Relaxed structures: HgZnGaSb2

Hydrostatic pressure was applied to HgZnGaSb2. The atoms and the lattice relaxed at each pressure.

HgZnGaSb2 (P2/m), at 2 GPa, relaxed in PBE (VASP):
{"group": "P2/m", "cell": {"a": 4.339, "b": 4.172, "c": 7.278, "beta": 105.85}, "sites": [["Ga", "1c", 0, 0, 0.5], ["Hg", "1h", 0.5, 0.5, 0.5], ["Sb", "2n", 0.1278, 0.5, 0.8278], ["Zn", "1d", 0.5, 0, 0]]}

HgZnGaSb2 (P2/m), at 4 GPa, relaxed in PBE (VASP):
{"group": "P2/m", "cell": {"a": 4.232, "b": 4.104, "c": 7.259, "beta": 105.16}, "sites": [["Ga", "1c", 0, 0, 0.5], ["Hg", "1h", 0.5, 0.5, 0.5], ["Sb", "2n", 0.1243, 0.5, 0.8253], ["Zn", "1d", 0.5, 0, 0]]}

HgZnGaSb2 (P2/m), at 8 GPa, relaxed in PBE (VASP):
{"group": "P2/m", "cell": {"a": 4.083, "b": 3.991, "c": 7.206, "beta": 103.65}, "sites": [["Ga", "1c", 0, 0, 0.5], ["Hg", "1h", 0.5, 0.5, 0.5], ["Sb", "2n", 0.12, 0.5, 0.822], ["Zn", "1d", 0.5, 0, 0]]}
